Relaxed structures from a DFT study of the reaction AsH3(g) → AsH2* + H* (dissociative adsorption) at the two atoms of one dimer (bare Si and bare Si) on clean Si(001)-2×1, calculated in a cell of four dimers

They can include metastable forms and reference structures, such as a clean host or a free molecule. Learned potentials proposed many of the starting structures, and made any amorphous part.

A slab (AsH19Si56), relaxed in r2SCAN+rVV10 with the first 32 atoms held:
76
Lattice="10.8716 0 0 0 10.8716 0 0 0 25" pbc="T T F"
H 1.917 0.801 6
H 7.353 0.801 6
H 0.801 1.917 6
H 6.237 1.917 6
H 4.635 3.519 6
H 10.07 3.519 6
H 3.519 4.635 6
H 8.955 4.635 6
H 1.917 6.237 6
H 7.353 6.237 6
H 0.801 7.353 6
H 6.237 7.353 6
H 4.635 8.955 6
H 10.07 8.955 6
H 3.519 10.07 6
H 8.955 10.07 6
Si 2.718 0 6.968
Si 8.154 0 6.968
Si 0 2.718 6.968
Si 5.436 2.718 6.968
Si 2.718 5.436 6.968
Si 8.154 5.436 6.968
Si 0 8.154 6.968
Si 5.436 8.154 6.968
Si 4.077 1.359 8.327
Si 9.513 1.359 8.327
Si 1.359 4.077 8.327
Si 6.795 4.077 8.327
Si 4.077 6.795 8.327
Si 9.513 6.795 8.327
Si 1.359 9.513 8.327
Si 6.795 9.513 8.327
Si 5.448 0.015 9.684
Si 8.112 2.676 9.686
Si 2.76 2.76 9.68
Si 0.015 5.448 9.684
Si 5.424 5.424 9.683
Si 2.676 8.112 9.686
Si 8.199 8.199 9.679
Si 10.857 10.857 9.683
Si 1.377 1.376 10.939
Si 9.497 4.06 10.945
Si 6.818 6.818 10.936
Si 4.06 9.497 10.945
Si 6.778 1.336 11.141
Si 4.093 4.093 11.135
Si 1.336 6.778 11.141
Si 9.53 9.531 11.14
Si 2.711 0 12.268
Si 0 2.711 12.268
Si 8.157 5.437 12.258
Si 5.437 8.157 12.258
Si 5.433 2.716 12.542
Si 2.716 5.433 12.541
Si 10.857 8.146 12.553
Si 8.146 10.857 12.553
Si 3.928 1.354 13.796
Si 9.507 1.5 13.802
Si 1.354 3.928 13.796
Si 6.944 4.102 13.753
Si 9.336 6.801 13.814
Si 4.102 6.944 13.752
Si 6.801 9.336 13.814
Si 1.5 9.507 13.802
Si 0.692 0.692 14.55
Si 10.159 4.742 14.513
Si 4.742 10.158 14.514
Si 6.048 6.049 14.745
Si 8.583 3.175 15.219
Si 3.174 8.583 15.22
Si 2.274 2.274 15.25
Si 7.711 7.711 15.33
H 4.103 4.111 16.631
As 5.168 5.168 16.82
H 6.12 4.475 17.747
H 4.488 6.119 17.758
